Relaxed structures from a DFT study of one Ni atom on free-standing monolayer 1H-MoS2 with two S vacancies, one in each face and as close as they can be, at 2% biaxial tension

They can include metastable forms and reference structures, such as a clean host or a free molecule. Learned potentials proposed many of the starting structures, and made any amorphous part.

A slab (Mo27NiS52, net moment 2 μB), relaxed in r2SCAN+rVV10:
80
Lattice="14.5613 8.407 0 -14.5613 8.407 0 0 0 17" pbc="T T F"
S -1.581 2.731 6.872
S 1.579 2.73 6.872
S -4.846 2.797 6.883
S 4.844 2.797 6.883
S -9.733 5.619 6.89
S -6.477 5.606 6.885
S -3.229 5.585 6.884
S -0.001 5.576 6.89
S 3.227 5.585 6.884
S 6.475 5.606 6.885
S 9.731 5.619 6.89
S -11.407 8.41 6.872
S -8.111 8.41 6.884
S -4.855 8.407 6.887
S -1.618 8.402 6.885
S 1.616 8.402 6.885
S 4.853 8.407 6.886
S 8.109 8.41 6.884
S 11.405 8.41 6.872
S -6.469 11.212 6.885
S -3.224 11.225 6.884
S -0.001 11.219 6.883
S 3.222 11.225 6.884
S 6.467 11.212 6.885
S -1.576 14.08 6.872
S 1.574 14.08 6.872
Mo -1.539 0.888 8.408
Mo 1.537 0.887 8.408
Mo -6.471 3.735 8.419
Mo -3.222 3.708 8.417
Mo -0.001 3.683 8.421
Mo 3.22 3.708 8.417
Mo 6.469 3.735 8.419
Mo -8.104 6.544 8.42
Mo -4.851 6.531 8.42
Mo -1.617 6.524 8.42
Mo 1.615 6.524 8.42
Mo 4.849 6.531 8.419
Mo 8.102 6.544 8.419
Mo -11.373 6.565 8.421
Mo 11.37 6.565 8.421
Mo -9.74 9.342 8.417
Mo -6.481 9.341 8.42
Mo -3.233 9.348 8.42
Mo -0.001 9.343 8.419
Mo 3.23 9.348 8.419
Mo 6.479 9.341 8.419
Mo 9.738 9.342 8.417
Mo -4.844 12.152 8.42
Mo -1.602 12.17 8.417
Mo 1.6 12.17 8.416
Mo 4.841 12.152 8.419
Mo -0.001 15.038 8.408
S -0.001 11.22 9.95
S -1.587 2.711 9.954
S 1.585 2.711 9.954
S -4.846 2.797 9.95
S 4.844 2.797 9.95
S -9.733 5.618 9.95
S -6.477 5.606 9.954
S -3.23 5.583 9.953
S -0.001 5.576 9.951
S 3.228 5.583 9.953
S 6.475 5.606 9.954
S 9.731 5.619 9.95
S -11.421 8.424 9.954
S -8.113 8.412 9.953
S -4.855 8.407 9.952
S -1.618 8.402 9.954
S 1.616 8.402 9.954
S 4.853 8.407 9.951
S 8.11 8.412 9.953
S 11.419 8.425 9.954
S -6.469 11.212 9.954
S -3.222 11.226 9.953
S 3.219 11.226 9.953
S 6.467 11.212 9.953
S -1.556 14.084 9.954
S 1.554 14.084 9.954
Ni -0.001 0 10.128
